Relaxed structures from a DFT study of these cases:
- Hf in place of one Ru atom 1.3 Å below the Al-terminated RuAl(100) surface
- Hf in place of one Ru atom 4.3 Å below the Al-terminated RuAl(100) surface

They can include metastable forms, forms that only their symmetry keeps from distorting, and reference structures, such as a clean host or a free molecule. Many lattices were held, and may come from another functional. Learned potentials proposed many of the starting structures, and made any amorphous part.

A slab (40 Al, 1 Hf and 31 Ru atoms), relaxed in rev-vdW-DF2 with the first 24 atoms held:
72
Lattice="8.4615 0 0 0 8.4615 0 0 0 25.5" pbc="T T F"
Al 0 0 5.5
Al 4.231 0 5.5
Al 2.115 2.115 5.5
Al 6.346 2.115 5.5
Al 0 4.231 5.5
Al 4.231 4.231 5.5
Al 2.115 6.346 5.5
Al 6.346 6.346 5.5
Ru 2.115 0 6.996
Ru 6.346 0 6.996
Ru 0 2.115 6.996
Ru 4.231 2.115 6.996
Ru 2.115 4.231 6.996
Ru 6.346 4.231 6.996
Ru 0 6.346 6.996
Ru 4.231 6.346 6.996
Al 0 0 8.492
Al 4.231 0 8.492
Al 2.115 2.115 8.492
Al 6.346 2.115 8.492
Al 0 4.231 8.492
Al 4.231 4.231 8.492
Al 2.115 6.346 8.492
Al 6.346 6.346 8.492
Ru 2.115 0 9.981
Ru 6.346 0 9.994
Ru 0.001 2.114 9.991
Ru 4.229 2.114 9.991
Ru 2.115 4.231 9.994
Ru 6.346 4.231 9.975
Ru 0.002 6.348 9.991
Ru 4.23 6.348 9.991
Al 0.038 0 11.485
Al 4.193 0 11.485
Al 2.115 2.078 11.485
Al 6.346 2.14 11.478
Al 4.255 4.231 11.477
Al 8.437 4.231 11.478
Al 6.346 6.322 11.477
Al 2.115 6.384 11.485
Ru 6.346 0 12.904
Ru 2.115 4.231 12.903
Ru 4.234 2.118 12.989
Ru 8.458 2.118 12.989
Ru 6.346 4.231 13
Ru 4.234 6.343 12.988
Ru 8.459 6.343 12.989
Ru 2.115 0 13.189
Al 4.4 0 14.385
Al 8.292 0 14.385
Al 2.115 2.285 14.385
Al 2.115 6.177 14.385
Al 6.346 2.104 14.453
Al 0.011 4.231 14.453
Al 4.219 4.231 14.453
Al 6.346 6.358 14.453
Hf 2.115 0.001 15.929
Ru 6.346 4.231 15.99
Ru 6.345 0.001 16.063
Ru 0.082 2.033 16.087
Ru 4.147 2.033 16.088
Ru 2.115 4.232 16.063
Ru 0.082 6.429 16.088
Ru 4.147 6.429 16.087
Al 6.346 2.151 17.266
Al 4.265 4.231 17.265
Al 8.426 4.231 17.266
Al 6.345 6.312 17.265
Al 4.371 0.001 17.506
Al 8.32 0 17.507
Al 2.114 2.257 17.507
Al 2.115 6.206 17.506

A slab (40 Al, 1 Hf and 31 Ru atoms), relaxed in rev-vdW-DF2 with the first 24 atoms held:
72
Lattice="8.4615 0 0 0 8.4615 0 0 0 25.5" pbc="T T F"
Al 0 0 5.5
Al 4.231 0 5.5
Al 2.115 2.115 5.5
Al 6.346 2.115 5.5
Al 0 4.231 5.5
Al 4.231 4.231 5.5
Al 2.115 6.346 5.5
Al 6.346 6.346 5.5
Ru 2.115 0 6.996
Ru 6.346 0 6.996
Ru 0 2.115 6.996
Ru 4.231 2.115 6.996
Ru 2.115 4.231 6.996
Ru 6.346 4.231 6.996
Ru 0 6.346 6.996
Ru 4.231 6.346 6.996
Al 0 0 8.492
Al 4.231 0 8.492
Al 2.115 2.115 8.492
Al 6.346 2.115 8.492
Al 0 4.231 8.492
Al 4.231 4.231 8.492
Al 2.115 6.346 8.492
Al 6.346 6.346 8.492
Ru 0 2.115 9.938
Ru 4.231 6.346 9.938
Ru 2.123 0.007 9.993
Ru 6.339 0.007 9.993
Ru 4.231 2.115 10.006
Ru 2.123 4.224 9.993
Ru 6.339 4.224 9.993
Ru 0 6.346 10.121
Al 0 0.14 11.403
Al 0 4.09 11.402
Al 2.256 6.346 11.402
Al 6.206 6.346 11.402
Al 4.231 0.016 11.522
Al 2.132 2.115 11.522
Al 6.331 2.115 11.522
Al 4.231 4.215 11.522
Ru 0.001 2.115 13.004
Ru 4.231 2.115 13.037
Ru 2.032 4.314 13.02
Ru 6.431 4.314 13.02
Hf 0 6.346 13.019
Ru 4.231 6.346 13.004
Ru 2.032 8.377 13.019
Ru 6.431 8.378 13.02
Al 4.231 0 14.498
Al 2.116 2.115 14.498
Al 6.346 2.115 14.498
Al 4.231 4.23 14.498
Al 0.001 0.181 14.602
Al 0.002 4.049 14.602
Al 2.298 6.346 14.602
Al 6.166 6.346 14.602
Ru 0.001 6.346 15.845
Ru 4.232 2.115 16.07
Ru 2.109 4.238 16.108
Ru 6.355 4.238 16.106
Ru 2.109 8.453 16.107
Ru 6.355 8.454 16.108
Ru 0.001 2.115 16.18
Ru 4.232 6.346 16.18
Al 4.232 0.016 17.357
Al 2.132 2.115 17.356
Al 6.331 2.116 17.357
Al 4.232 4.214 17.356
Al 0.001 4.288 17.363
Al 2.059 6.346 17.363
Al 6.404 6.346 17.363
Al 0.001 8.404 17.363
